Relaxed surfaces of Pd6Te (R-3m)

Miller indices refer to the conventional cell with roughly a = 4.5 Å, c = 19.4 Å. A slab's termination, or an adsorbate's site, needn't be the most stable one. Unless it was free, the lattice is the bulk crystal's, which may come from another functional.

A (0001) slab (24 Pd and 4 Te atoms), relaxed in RPBE with the first 14 atoms held:
28
Lattice="4.5631 0 0 0 7.9035 0 0 0 27.2804" pbc="T T F"
Pd 0 2.635 10.909
Pd 2.282 6.586 10.909
Pd 2.282 1.317 11.702
Pd 0 5.269 11.702
Pd 0 0 12.753
Pd 2.282 3.952 12.753
Te 0 2.635 13.64
Te 2.282 6.586 13.64
Pd 2.282 1.317 14.527
Pd 0 5.269 14.527
Pd 0 0 15.578
Pd 2.282 3.952 15.578
Pd 0 2.635 16.371
Pd 2.282 6.586 16.371
Te 0 0.007 7.454
Pd 2.282 6.604 8.11
Pd 0 2.623 8.206
Pd 2.282 1.324 8.99
Pd 0 5.294 9.006
Pd 2.282 3.948 9.804
Pd 0 0.017 10.015
Pd 2.282 1.3 17.266
Pd 0 5.272 17.476
Pd 2.282 3.927 18.274
Pd 0 7.897 18.29
Pd 2.282 6.598 19.075
Pd 0 2.617 19.17
Te 2.282 1.31 19.826

A (0001) slab with O added as an adsorbate (1 O, 48 Pd and 8 Te atoms), relaxed in RPBE with the first 42 atoms held:
57
Lattice="4.5631 7.9035 0 -4.5631 7.9035 0 0 0 27.2804" pbc="T T F"
Te 0 0.007 6.204
Te 0 7.911 6.204
Pd -2.282 6.604 6.86
Pd 2.282 6.604 6.86
Pd 0 2.623 6.956
Pd 0 10.527 6.956
Pd -2.282 9.228 7.74
Pd 2.282 9.228 7.74
Pd 0 5.294 7.756
Pd 0 13.197 7.756
Pd -2.282 11.852 8.554
Pd 2.282 11.852 8.554
Pd 0 0.017 8.765
Pd 0 7.921 8.765
Pd 0 2.635 9.659
Pd -2.282 6.586 9.659
Pd 2.282 6.586 9.659
Pd 0 10.538 9.659
Pd 0 5.269 10.452
Pd -2.282 9.221 10.452
Pd 2.282 9.221 10.452
Pd 0 13.173 10.452
Pd 0 0 11.503
Pd -2.282 3.952 11.503
Pd 2.282 3.952 11.503
Pd 0 7.904 11.503
Te 0 2.635 12.39
Te -2.282 6.586 12.39
Te 2.282 6.586 12.39
Te 0 10.538 12.39
Pd 0 5.269 13.277
Pd -2.282 9.221 13.277
Pd 2.282 9.221 13.277
Pd 0 13.173 13.277
Pd 0 0 14.328
Pd -2.282 3.952 14.328
Pd 2.282 3.952 14.328
Pd 0 7.904 14.328
Pd 0 2.635 15.121
Pd -2.282 6.586 15.121
Pd 2.282 6.586 15.121
Pd 0 10.538 15.121
Pd -2.246 9.168 16.016
Pd 2.298 9.212 16.025
Pd 0.015 5.258 16.242
Pd -0.081 13.199 16.175
Pd 0.067 7.864 17.035
Pd -2.322 11.755 17.037
Pd 2.079 11.81 17.028
Pd -4.515 7.926 17.069
Pd 2.373 6.508 17.822
Pd -2.244 6.624 17.896
Pd -0.177 2.636 17.974
O -1.032 4.91 18.035
Pd -0.097 10.423 17.954
Te 2.162 9.038 18.602
Te -2.456 9.253 18.588

A (0001) slab with O added as an adsorbate (1 O, 48 Pd and 8 Te atoms), relaxed in RPBE with the first 42 atoms held:
57
Lattice="4.5631 7.9035 0 -4.5631 7.9035 0 0 0 27.2804" pbc="T T F"
Te 0 0.007 6.204
Te 0 7.911 6.204
Pd -2.282 6.604 6.86
Pd 2.282 6.604 6.86
Pd 0 2.623 6.956
Pd 0 10.527 6.956
Pd -2.282 9.228 7.74
Pd 2.282 9.228 7.74
Pd 0 5.294 7.756
Pd 0 13.197 7.756
Pd -2.282 11.852 8.554
Pd 2.282 11.852 8.554
Pd 0 0.017 8.765
Pd 0 7.921 8.765
Pd 0 2.635 9.659
Pd -2.282 6.586 9.659
Pd 2.282 6.586 9.659
Pd 0 10.538 9.659
Pd 0 5.269 10.452
Pd -2.282 9.221 10.452
Pd 2.282 9.221 10.452
Pd 0 13.173 10.452
Pd 0 0 11.503
Pd -2.282 3.952 11.503
Pd 2.282 3.952 11.503
Pd 0 7.904 11.503
Te 0 2.635 12.39
Te -2.282 6.586 12.39
Te 2.282 6.586 12.39
Te 0 10.538 12.39
Pd 0 5.269 13.277
Pd -2.282 9.221 13.277
Pd 2.282 9.221 13.277
Pd 0 13.173 13.277
Pd 0 0 14.328
Pd -2.282 3.952 14.328
Pd 2.282 3.952 14.328
Pd 0 7.904 14.328
Pd 0 2.635 15.121
Pd -2.282 6.586 15.121
Pd 2.282 6.586 15.121
Pd 0 10.538 15.121
Pd -0.057 5.267 16.141
Pd 2.282 9.147 16.072
Pd -2.282 9.316 16.05
Pd 0.057 13.171 16.141
Pd -4.486 7.874 17.025
Pd -0.077 7.874 17.025
Pd 2.282 11.768 17.04
Pd 2.282 4.163 17.104
Pd -2.282 6.457 17.824
Pd 0.127 2.592 17.903
Pd 2.282 6.927 17.906
Pd -0.127 10.495 17.903
Te -2.282 8.991 18.613
Te 2.282 9.589 18.643
O 2.282 5.2 18.749

A (0001) slab with CO added as an adsorbate (1 C, 1 O, 48 Pd and 8 Te atoms), relaxed in RPBE with the first 42 atoms held:
58
Lattice="4.5631 7.9035 0 -4.5631 7.9035 0 0 0 27.2804" pbc="T T F"
Te 0 0.007 6.204
Te 0 7.911 6.204
Pd -2.282 6.604 6.86
Pd 2.282 6.604 6.86
Pd 0 2.623 6.956
Pd 0 10.527 6.956
Pd -2.282 9.228 7.74
Pd 2.282 9.228 7.74
Pd 0 5.294 7.756
Pd 0 13.197 7.756
Pd -2.282 11.852 8.554
Pd 2.282 11.852 8.554
Pd 0 0.017 8.765
Pd 0 7.921 8.765
Pd 0 2.635 9.659
Pd -2.282 6.586 9.659
Pd 2.282 6.586 9.659
Pd 0 10.538 9.659
Pd 0 5.269 10.452
Pd -2.282 9.221 10.452
Pd 2.282 9.221 10.452
Pd 0 13.173 10.452
Pd 0 0 11.503
Pd -2.282 3.952 11.503
Pd 2.282 3.952 11.503
Pd 0 7.904 11.503
Te 0 2.635 12.39
Te -2.282 6.586 12.39
Te 2.282 6.586 12.39
Te 0 10.538 12.39
Pd 0 5.269 13.277
Pd -2.282 9.221 13.277
Pd 2.282 9.221 13.277
Pd 0 13.173 13.277
Pd 0 0 14.328
Pd -2.282 3.952 14.328
Pd 2.282 3.952 14.328
Pd 0 7.904 14.328
Pd 0 2.635 15.121
Pd -2.282 6.586 15.121
Pd 2.282 6.586 15.121
Pd 0 10.538 15.121
Pd -2.282 9.334 16.042
Pd 2.281 9.133 16.052
Pd -0.049 5.268 16.172
Pd 0.049 13.172 16.172
Pd -4.476 7.869 17.03
Pd -0.089 7.867 17.029
Pd 2.281 11.732 17.036
Pd 2.283 4.109 17.146
Pd -2.282 6.427 17.822
Pd 0.099 2.57 17.91
Pd 2.28 6.791 17.886
Pd -0.099 10.47 17.91
Te -2.282 8.968 18.594
Te 2.283 9.463 18.621
C 2.286 5.068 18.9
O 2.289 4.827 20.053

A (0001) slab with CO added as an adsorbate (1 C, 1 O, 48 Pd and 8 Te atoms), relaxed in RPBE with the first 42 atoms held:
58
Lattice="4.5631 7.9035 0 -4.5631 7.9035 0 0 0 27.2804" pbc="T T F"
Te 0 0.007 6.204
Te 0 7.911 6.204
Pd -2.282 6.604 6.86
Pd 2.282 6.604 6.86
Pd 0 2.623 6.956
Pd 0 10.527 6.956
Pd -2.282 9.228 7.74
Pd 2.282 9.228 7.74
Pd 0 5.294 7.756
Pd 0 13.197 7.756
Pd -2.282 11.852 8.554
Pd 2.282 11.852 8.554
Pd 0 0.017 8.765
Pd 0 7.921 8.765
Pd 0 2.635 9.659
Pd -2.282 6.586 9.659
Pd 2.282 6.586 9.659
Pd 0 10.538 9.659
Pd 0 5.269 10.452
Pd -2.282 9.221 10.452
Pd 2.282 9.221 10.452
Pd 0 13.173 10.452
Pd 0 0 11.503
Pd -2.282 3.952 11.503
Pd 2.282 3.952 11.503
Pd 0 7.904 11.503
Te 0 2.635 12.39
Te -2.282 6.586 12.39
Te 2.282 6.586 12.39
Te 0 10.538 12.39
Pd 0 5.269 13.277
Pd -2.282 9.221 13.277
Pd 2.282 9.221 13.277
Pd 0 13.173 13.277
Pd 0 0 14.328
Pd -2.282 3.952 14.328
Pd 2.282 3.952 14.328
Pd 0 7.904 14.328
Pd 0 2.635 15.121
Pd -2.282 6.586 15.121
Pd 2.282 6.586 15.121
Pd 0 10.538 15.121
Pd -2.295 9.165 16.028
Pd 2.299 9.284 16.029
Pd -0.015 13.151 16.201
Pd 0.044 5.321 16.419
Pd -2.271 11.755 17.034
Pd -0.032 15.744 17.003
Pd -2.247 4.011 17.088
Pd 0.085 7.987 17.064
Pd 2.337 6.494 17.828
Pd -2.251 6.734 17.833
Pd -0.049 2.465 17.922
Pd 0.087 10.602 17.934
C -1 5.172 18.264
Te 2.234 9.047 18.597
Te -2.212 9.397 18.601
O -0.566 4.984 19.367

A (11-20) slab (30 Pd and 5 Te atoms), relaxed in r2SCAN:
35
Lattice="6.8893 0 0 -2.9222 7.2011 0 0 0 23.2537" pbc="T T F"
Te 0 0 7.05
Pd 2.468 1.018 7.21
Pd 0.754 3.154 7.182
Pd 3.213 4.047 7.182
Pd 1.499 6.183 7.21
Pd 5.084 2.023 7.26
Pd -1.117 5.178 7.26
Te -1.461 3.601 9.326
Pd 0.325 1.501 9.356
Pd 2.944 2.589 9.417
Pd 1.023 4.612 9.417
Pd 3.642 5.7 9.356
Pd 4.641 0.469 9.45
Pd -0.674 6.732 9.45
Te 0 0 11.627
Pd 2.528 1.03 11.627
Pd 5.108 2.12 11.627
Pd 0.797 3.067 11.627
Pd 3.171 4.134 11.627
Pd -1.141 5.081 11.627
Pd 1.439 6.171 11.627
Pd 4.641 0.469 13.803
Pd 2.944 2.589 13.837
Pd 1.023 4.612 13.837
Pd -0.674 6.732 13.803
Pd 0.325 1.501 13.898
Te -1.461 3.601 13.928
Pd 3.642 5.7 13.898
Pd 2.468 1.018 16.043
Pd 5.084 2.023 15.994
Pd -1.117 5.178 15.994
Pd 1.499 6.183 16.043
Pd 0.754 3.154 16.072
Pd 3.213 4.047 16.072
Te 0 0 16.204

A (01-12) slab (24 Pd and 4 Te atoms), relaxed in r2SCAN with the first 10 atoms held:
28
Lattice="4.4868 0 0 0 6.8893 0 0 0 28.1404" pbc="T T F"
Pd 2.243 6.218 11.785
Te 0 3.967 12.27
Pd 2.243 1.717 12.754
Pd 0 6.457 13.28
Pd 2.243 4.291 13.799
Pd 0 2.182 14.341
Pd 2.243 0.016 14.86
Pd 0 4.757 15.386
Te 2.243 2.506 15.87
Pd 0 0.255 16.355
Te 2.243 0.145 7.109
Pd 0 5.381 7.355
Pd 0 0.967 8.249
Pd 2.243 5.176 8.838
Pd 0 3.383 9.174
Pd 2.243 1.098 9.71
Pd 0 5.85 10.316
Pd 2.243 3.578 10.866
Pd 0 1.542 11.222
Pd 2.243 4.932 16.918
Pd 0 2.895 17.274
Pd 2.243 0.623 17.824
Pd 0 5.375 18.43
Pd 2.243 3.09 18.967
Pd 0 1.297 19.302
Pd 2.243 5.506 19.892
Pd 2.243 1.092 20.785
Te 0 6.328 21.031

A (0001) slab (24 Pd and 4 Te atoms), relaxed in r2SCAN with the first 10 atoms held:
28
Lattice="4.4868 0 0 0 7.7714 0 0 0 27.0475" pbc="T T F"
Pd 2.243 1.295 11.621
Pd 0 5.181 11.621
Pd 0 0 12.648
Pd 2.243 3.886 12.648
Te 0 2.59 13.524
Te 2.243 6.476 13.524
Pd 2.243 1.295 14.399
Pd 0 5.181 14.399
Pd 0 0 15.427
Pd 2.243 3.886 15.427
Te 0 0.014 7.457
Pd 2.243 6.478 8.114
Pd 0 2.592 8.241
Pd 2.243 1.295 8.953
Pd 0 5.207 8.978
Pd 2.243 3.868 9.739
Pd 0 0.022 9.983
Pd 2.243 6.434 10.849
Pd 0 2.619 10.892
Pd 0 2.633 16.198
Pd 2.243 6.448 16.156
Pd 2.243 1.273 17.065
Pd 0 5.199 17.308
Pd 0 0 18.095
Pd 2.243 3.86 18.07
Pd 2.243 6.475 18.807
Pd 0 2.588 18.934
Te 2.243 1.281 19.59

A (10-17) slab (30 Pd and 5 Te atoms), relaxed in r2SCAN:
35
Lattice="4.4868 0 0 -2.2434 11.0886 0 0 0 23.3578" pbc="T T F"
Te 0 1.404 7.117
Pd 0 4.898 7.116
Pd 2.243 9.441 7.247
Pd 2.243 3.132 7.252
Pd 0 11.038 7.274
Pd 2.243 6.307 7.424
Pd 0 7.945 7.366
Pd 0 3.127 9.225
Pd 0 0.048 9.373
Pd 2.243 8.025 9.448
Te 2.243 4.648 9.456
Pd 0 6.297 9.514
Pd 2.243 1.552 9.552
Pd 0 9.543 9.599
Pd 0 1.593 11.61
Pd 0 4.599 11.634
Pd 2.243 6.271 11.624
Pd 2.243 0.136 11.724
Pd 2.243 3.141 11.747
Te 0 7.911 11.679
Pd 2.243 9.552 11.734
Pd 0 3.182 13.806
Pd 0 6.28 13.759
Pd 0 9.526 13.844
Te 0 0.086 13.902
Pd 2.243 7.798 13.91
Pd 2.243 4.686 13.985
Pd 2.243 1.607 14.133
Pd 2.243 9.516 15.934
Pd 0 7.878 15.992
Pd 0 1.602 16.106
Pd 0 4.785 16.084
Pd 2.243 6.382 16.111
Te 2.243 3.33 16.241
Pd 0 10.925 16.242

A (21-37) slab (48 Pd and 8 Te atoms), relaxed in r2SCAN with the first 28 atoms held:
56
Lattice="9.3662 0 0 -1.8433 9.1831 0 0 0 23.4131" pbc="T T F"
Pd 2.73 1.052 9.728
Pd -0.757 5.004 9.742
Pd 5.135 8.947 9.748
Pd 7.711 2.452 9.803
Pd 3.463 3.74 9.783
Te 4.299 6.344 9.766
Pd -0.012 7.683 9.789
Pd 0.836 2.603 11.042
Pd 5.954 3.891 11.022
Pd 2.467 7.844 11.036
Te 0 0 11.06
Pd 5.055 1.339 11.083
Pd 1.569 5.292 11.097
Pd 6.687 6.58 11.077
Pd 7.535 1.5 12.33
Pd 4.06 5.443 12.336
Pd -0.188 6.731 12.316
Pd 2.388 0.236 12.371
Te 3.224 2.839 12.354
Pd 8.28 4.179 12.377
Pd 4.793 8.131 12.391
Pd 4.88 0.387 13.61
Pd 1.393 4.34 13.624
Te 6.448 5.679 13.648
Pd 7.284 8.282 13.63
Pd 0.494 1.788 13.685
Pd 5.612 3.076 13.665
Pd 2.137 7.018 13.671
Pd 3.825 4.501 7.25
Te 7.133 0.666 7.284
Pd 2.845 1.969 7.302
Pd 7.982 3.3 7.311
Pd -0.478 5.928 7.309
Pd 4.563 7.173 7.344
Pd 0.285 8.525 7.345
Te 1.101 3.738 8.153
Pd 5.411 2.374 8.332
Pd 7.11 7.628 8.253
Pd 0.263 1.107 8.401
Pd 1.997 6.282 8.443
Pd 2.725 8.948 8.362
Pd 6.196 5.049 8.472
Pd 4.551 6.973 14.941
Pd 2.961 1.733 15.012
Pd -0.616 5.74 14.97
Pd 7.18 0.466 15.081
Pd 8.022 3.074 15.051
Pd 3.637 4.394 15.16
Te 0.28 8.284 15.26
Pd 0.379 0.87 16.111
Te 5.458 2.174 16.129
Pd 1.095 3.498 16.068
Pd 6.184 4.85 16.069
Pd 1.859 6.094 16.104
Pd 2.765 8.722 16.102
Pd 6.922 7.522 16.164

A (11-29) slab (84 Pd and 14 Te atoms), relaxed in r2SCAN with the first 36 atoms held:
98
Lattice="9.3662 0 0 2.1494 15.3936 0 0 0 25.0872" pbc="T T F"
Pd 6.33 3.04 10.554
Pd 7.405 10.736 10.554
Pd 3.675 4.718 10.796
Pd 4.749 12.415 10.796
Pd 1.007 6.398 11.026
Pd 2.082 14.095 11.026
Pd 6.672 0.376 11.3
Pd 7.747 8.073 11.3
Pd 4.005 2.056 11.529
Pd 5.079 9.753 11.529
Pd 1.349 3.735 11.772
Pd 2.424 11.432 11.772
Te 7.985 5.424 11.935
Te 9.06 13.121 11.935
Pd 5.255 7.113 12.098
Pd 6.33 14.81 12.098
Pd 1.525 1.095 12.34
Pd 2.6 8.792 12.34
Pd 8.224 2.775 12.57
Pd 9.299 10.472 12.57
Pd 5.598 4.45 12.843
Pd 6.672 12.146 12.843
Pd 2.93 6.13 13.073
Pd 4.005 13.827 13.073
Pd 8.566 0.112 13.316
Pd 9.641 7.808 13.316
Te 5.836 1.801 13.479
Te 6.911 9.498 13.479
Pd 3.106 3.49 13.642
Pd 4.181 11.187 13.642
Pd 9.817 5.168 13.884
Pd 10.891 12.865 13.884
Pd 7.149 6.849 14.114
Pd 8.224 14.545 14.114
Pd 3.448 0.826 14.387
Pd 4.523 8.523 14.387
Te 10.405 12.963 7.061
Te 2.949 0.712 7.589
Pd 9.561 2.983 7.582
Te 4.044 8.677 7.584
Pd 10.74 10.446 7.554
Pd 6.946 4.303 7.917
Pd 8.051 11.996 7.889
Pd 4.272 5.983 8.092
Pd 5.528 13.567 8.101
Pd 0.431 0.077 8.19
Pd 1.569 7.67 8.285
Pd 7.344 1.688 8.492
Pd 8.439 9.313 8.52
Pd 4.523 3.265 8.617
Pd 5.547 10.907 8.632
Te 1.882 4.948 8.714
Pd 2.996 12.722 8.742
Pd 8.415 6.635 8.916
Pd 9.435 14.415 8.908
Pd 5.992 8.25 9.227
Pd 4.89 0.618 9.268
Pd 2.083 2.331 9.503
Pd 3.122 10.077 9.58
Pd 8.828 4.059 9.88
Pd 9.92 11.731 9.865
Pd 6.147 5.665 10.061
Pd 7.25 13.366 10.097
Pd 3.521 7.408 10.237
Pd 4.546 15.018 10.186
Te 9.076 1.313 10.42
Te 10.16 9.041 10.44
Pd 0.82 2.516 14.602
Pd 1.86 10.216 14.613
Pd 7.474 4.182 14.785
Pd 8.604 11.892 14.832
Te 5.777 13.538 14.995
Te 4.576 6.005 15.195
Pd 3.106 15.247 15.243
Pd 7.688 1.581 15.268
Pd 2.132 7.589 15.318
Pd 8.757 9.271 15.335
Pd 6.109 10.904 15.506
Pd 4.908 3.257 15.659
Pd 2.315 4.84 15.914
Pd 3.423 12.629 15.894
Pd 9.071 6.685 16.096
Pd 10.087 14.423 16.135
Pd 6.499 8.29 16.443
Pd 5.504 0.621 16.481
Te 2.505 2.172 16.597
Pd 3.846 9.775 16.561
Pd 9.236 4.084 16.683
Pd 6.592 5.579 16.784
Pd 10.28 11.895 16.791
Pd 7.606 13.335 16.862
Pd 5.163 14.893 17.079
Pd 9.438 1.432 17.254
Pd 10.589 9.276 17.271
Pd 6.963 2.89 17.421
Pd 7.925 10.678 17.468
Pd 5.354 12.043 17.796
Te 2.871 11.306 18.301

A (1 0 -1 10) slab (72 Pd and 12 Te atoms), relaxed in r2SCAN:
84
Lattice="4.4868 0 0 0 28.8802 0 0 0 24.5869" pbc="T T F"
Te 0 28.505 7.295
Pd 2.243 27.118 7.422
Pd 0 11.205 7.692
Pd 2.243 12.65 7.791
Pd 0 25.664 7.914
Pd 2.243 9.745 8.087
Pd 2.243 24.135 8.198
Pd 2.243 6.699 8.338
Pd 0 8.167 8.278
Pd 2.243 21.209 8.358
Pd 0 22.626 8.54
Pd 0 5.004 8.601
Pd 0 19.576 8.688
Te 2.243 3.428 8.81
Te 2.243 17.913 8.762
Pd 0 1.926 8.886
Pd 0 16.537 8.953
Pd 2.243 0.399 9.206
Pd 2.243 14.968 9.169
Pd 0 13.38 9.332
Pd 0 27.761 9.727
Pd 2.243 26.199 9.934
Pd 0 10.163 10.038
Pd 2.243 11.625 10.151
Pd 0 24.614 10.346
Te 0 6.839 10.516
Pd 2.243 8.455 10.506
Pd 2.243 22.82 10.615
Pd 2.243 5.324 10.783
Pd 2.243 19.793 10.768
Te 0 21.255 10.797
Pd 0 3.731 11.074
Pd 2.243 2.317 11.235
Pd 2.243 16.83 11.201
Pd 0 18.302 11.162
Pd 0 15.266 11.346
Pd 0 0.82 11.587
Pd 2.243 13.864 11.562
Pd 2.243 28.239 11.677
Pd 0 12.245 11.889
Te 2.243 24.957 12.179
Pd 0 26.609 12.213
Pd 0 8.743 12.374
Te 2.243 10.395 12.407
Pd 0 23.107 12.698
Pd 2.243 7.114 12.91
Pd 0 5.652 12.999
Pd 2.243 21.489 13.024
Pd 0 20.086 13.241
Pd 2.243 4.155 13.352
Pd 0 17.05 13.425
Pd 2.243 18.523 13.386
Pd 0 2.741 13.513
Pd 2.243 1.148 13.804
Te 0 14.098 13.79
Pd 2.243 15.56 13.819
Pd 2.243 12.533 13.972
Pd 2.243 26.898 14.081
Te 0 28.514 14.071
Pd 0 10.739 14.241
Pd 2.243 23.727 14.436
Pd 0 25.19 14.549
Pd 2.243 9.153 14.653
Pd 0 7.591 14.86
Pd 0 21.973 15.255
Pd 2.243 6.073 15.381
Pd 2.243 20.385 15.418
Pd 0 18.815 15.634
Pd 0 4.546 15.701
Te 2.243 3.044 15.776
Te 2.243 17.439 15.825
Pd 0 15.776 15.898
Pd 0 1.468 15.986
Pd 0 12.727 16.047
Pd 2.243 14.143 16.229
Pd 2.243 28.654 16.248
Pd 0 27.186 16.309
Pd 2.243 11.218 16.388
Pd 2.243 25.607 16.5
Pd 0 9.689 16.673
Pd 2.243 22.702 16.796
Pd 0 24.147 16.895
Pd 2.243 8.235 17.165
Te 0 6.848 17.292

A (22-43) slab (60 Pd and 10 Te atoms), relaxed in r2SCAN with the first 26 atoms held:
70
Lattice="7.7714 0 0 1.2952 12.9631 0 0 0 25.1764" pbc="T T F"
Pd 1.295 6.761 10.606
Pd 3.886 7.774 10.784
Pd 6.476 8.546 10.919
Pd 1.295 9.54 11.094
Pd 3.886 10.312 11.23
Pd 6.476 11.324 11.408
Te 1.295 12.187 11.559
Pd 2.59 0.086 11.711
Pd 5.181 1.098 11.889
Pd 7.771 1.87 12.024
Pd 2.59 2.865 12.199
Pd 5.181 3.636 12.335
Pd 7.771 4.649 12.512
Te 2.59 5.511 12.664
Pd 5.181 6.373 12.815
Pd 7.771 7.385 12.993
Pd 2.59 8.157 13.129
Pd 5.181 9.152 13.304
Pd 7.771 9.924 13.439
Pd 2.59 10.936 13.617
Te 5.181 11.798 13.769
Pd 7.771 12.661 13.92
Pd 1.295 0.71 14.098
Pd 3.886 1.482 14.234
Pd 6.476 2.476 14.409
Pd 1.295 3.248 14.544
Te 7.745 0.182 7.29
Pd 2.51 1.036 7.482
Pd 5.235 1.671 7.584
Pd 7.787 2.755 7.686
Pd 2.62 3.754 7.861
Pd 5.285 4.319 7.931
Pd 7.799 5.452 8.21
Te 2.6 6.375 8.184
Pd 5.221 7.056 8.481
Pd 7.737 8.174 8.603
Pd 2.576 8.951 8.746
Pd 5.227 9.871 8.907
Pd 7.852 10.757 8.928
Pd 2.653 11.7 9.171
Te 5.227 12.502 9.169
Pd 6.479 0.443 9.61
Pd 1.253 1.478 9.761
Pd 3.857 2.24 9.837
Pd 6.478 3.237 10.038
Pd 1.301 4.023 10.175
Pd 3.873 5.033 10.26
Te 6.473 5.887 10.449
Pd 3.856 4.266 14.731
Te 6.481 5.126 14.911
Pd 1.319 5.971 15.036
Pd 3.89 7.022 15.148
Pd 6.487 7.813 15.282
Pd 1.359 8.763 15.457
Pd 3.964 9.577 15.58
Pd 6.444 10.622 15.791
Pd 3.825 12.263 16.063
Te 1.218 11.4 16.21
Pd 5.105 0.326 16.309
Pd 7.73 1.067 16.411
Pd 2.584 2.028 16.583
Pd 5.173 2.882 16.721
Pd 7.74 3.874 16.838
Pd 5.128 5.594 17.115
Te 2.573 4.609 17.163
Pd 7.685 6.606 17.347
Pd 2.566 7.232 17.454
Pd 5.179 8.31 17.575
Pd 7.74 9.203 17.673
Pd 2.659 9.917 17.803

A (2 1 -3 10) slab (54 Pd and 9 Te atoms), relaxed in r2SCAN with the first 23 atoms held:
63
Lattice="8.2216 0 0 -2.4487 11.6158 0 0 0 24.6246" pbc="T T F"
Pd 1.496 10.714 10.492
Te 2.449 1.383 10.636
Pd 0.953 3.667 10.781
Pd -0.662 5.927 11.018
Pd 6.135 8.226 11.106
Pd 4.535 10.488 11.332
Pd 5.559 1.172 11.42
Pd 3.945 3.431 11.657
Te 2.449 5.716 11.802
Pd 0.953 8 11.946
Pd -0.662 10.259 12.183
Pd 0.362 0.943 12.271
Pd 6.984 3.205 12.497
Pd 5.559 5.505 12.586
Pd 3.945 7.764 12.823
Te 2.449 10.048 12.967
Pd 3.401 0.717 13.111
Pd 1.787 2.976 13.348
Pd 0.362 5.276 13.437
Pd -1.238 7.538 13.663
Pd 5.559 9.838 13.751
Pd 6.393 0.481 13.988
Te 4.897 2.766 14.133
Te 5.604 11.572 7.347
Pd 6.752 2.312 7.515
Pd 5.166 4.515 7.674
Pd 3.767 6.831 7.864
Pd 2.094 9.031 8.014
Pd 0.783 11.413 7.964
Pd 1.493 1.957 8.172
Te 0.043 4.352 8.282
Pd 6.623 6.608 8.52
Pd 5.136 9.05 8.553
Pd 3.478 11.293 8.744
Pd 2.857 4.247 8.854
Pd 4.422 2.011 9.005
Pd 1.409 6.493 9.289
Te -0.123 8.635 9.349
Pd -1.396 10.933 9.606
Pd 7.615 1.491 9.901
Pd 6.252 3.834 9.983
Pd 4.519 6.013 10.234
Pd 3.207 8.409 10.284
Pd 3.401 5.086 14.158
Pd 1.772 7.356 14.438
Pd 0.416 9.716 14.529
Pd 1.154 0.276 14.719
Pd -0.285 2.593 14.867
Pd 6.335 4.806 15.081
Pd 3.87 8.707 15.677
Pd 3.038 1.925 15.779
Pd 1.407 4.281 15.922
Pd 2.331 11.17 16.021
Pd -0.153 6.588 16.091
Pd -1.598 8.966 16.237
Te 4.971 11.155 16.37
Pd 5.825 2.078 16.45
Pd 4.103 4.264 16.674
Te 5.339 6.661 16.664
Pd 2.639 6.509 16.756
Pd 1.251 8.799 16.85
Pd -0.131 11.095 16.984
Pd 0.621 1.624 17.12

A (31-45) slab (60 Pd and 10 Te atoms), relaxed in r2SCAN with the first 26 atoms held:
70
Lattice="6.8893 0 0 -2.5061 15.5724 0 0 0 24.5258" pbc="T T F"
Pd 5.861 4.814 10.397
Pd -0.255 14.293 10.537
Te 2.922 8.227 10.707
Pd 6.1 2.161 10.876
Pd -0.016 11.64 11.016
Pd 3.246 5.55 11.161
Pd 4.059 15.017 11.29
Pd 0.432 8.928 11.435
Pd 3.712 2.834 11.575
Te 4.383 12.34 11.744
Pd 0.672 6.275 11.914
Pd 3.951 0.181 12.054
Pd 4.707 9.664 12.199
Pd 1.137 3.558 12.327
Pd 1.894 13.041 12.472
Pd 5.173 6.947 12.612
Te 1.461 0.882 12.782
Pd 2.133 10.388 12.951
Pd 5.412 4.294 13.091
Pd -0.721 13.777 13.236
Pd 2.598 7.672 13.365
Pd 5.861 1.582 13.509
Pd -0.255 11.061 13.649
Te 2.922 4.995 13.819
Pd 3.594 14.502 13.989
Pd -0.016 8.408 14.129
Pd 2.443 14.105 7.42
Te 1.94 4.52 7.641
Pd -1.005 7.996 7.565
Pd 2.446 1.933 7.663
Te 2.884 11.407 7.713
Pd -0.526 5.394 7.88
Pd -0.157 14.851 7.964
Pd 3.33 8.736 8.18
Pd -0.026 2.814 8.44
Pd 3.84 6.073 8.441
Pd 0.458 12.202 8.361
Te 6.833 0.127 8.526
Pd 0.813 9.538 8.747
Pd 4.136 3.443 8.994
Pd 4.713 12.985 9.002
Pd 4.369 0.713 9.29
Pd 1.232 6.832 9.273
Pd -1.624 10.303 9.262
Pd 2.148 13.617 9.954
Pd 5.426 7.563 10.072
Pd 1.786 1.419 10.239
Pd 2.645 10.904 10.31
Pd 3.199 2.318 14.216
Pd 4.058 11.803 14.286
Pd 0.418 5.659 14.454
Pd 1.191 15.177 14.571
Pd 1.476 12.509 15.236
Pd 0.579 2.919 15.264
Pd 4.612 6.39 15.253
Pd 1.132 0.237 15.524
Pd 1.709 9.779 15.532
Pd 5.031 3.684 15.778
Te -0.988 13.095 16
Pd 2.005 7.149 16.085
Pd -1.019 10.408 16.086
Pd 5.386 1.02 16.165
Pd 2.515 4.486 16.346
Pd -0.519 7.828 16.646
Pd 3.495 13.943 16.562
Te 2.961 1.815 16.813
Te 3.905 8.702 16.885
Pd 3.398 11.289 16.862
Pd -0.04 5.226 16.96
Pd 0.895 14.69 17.105
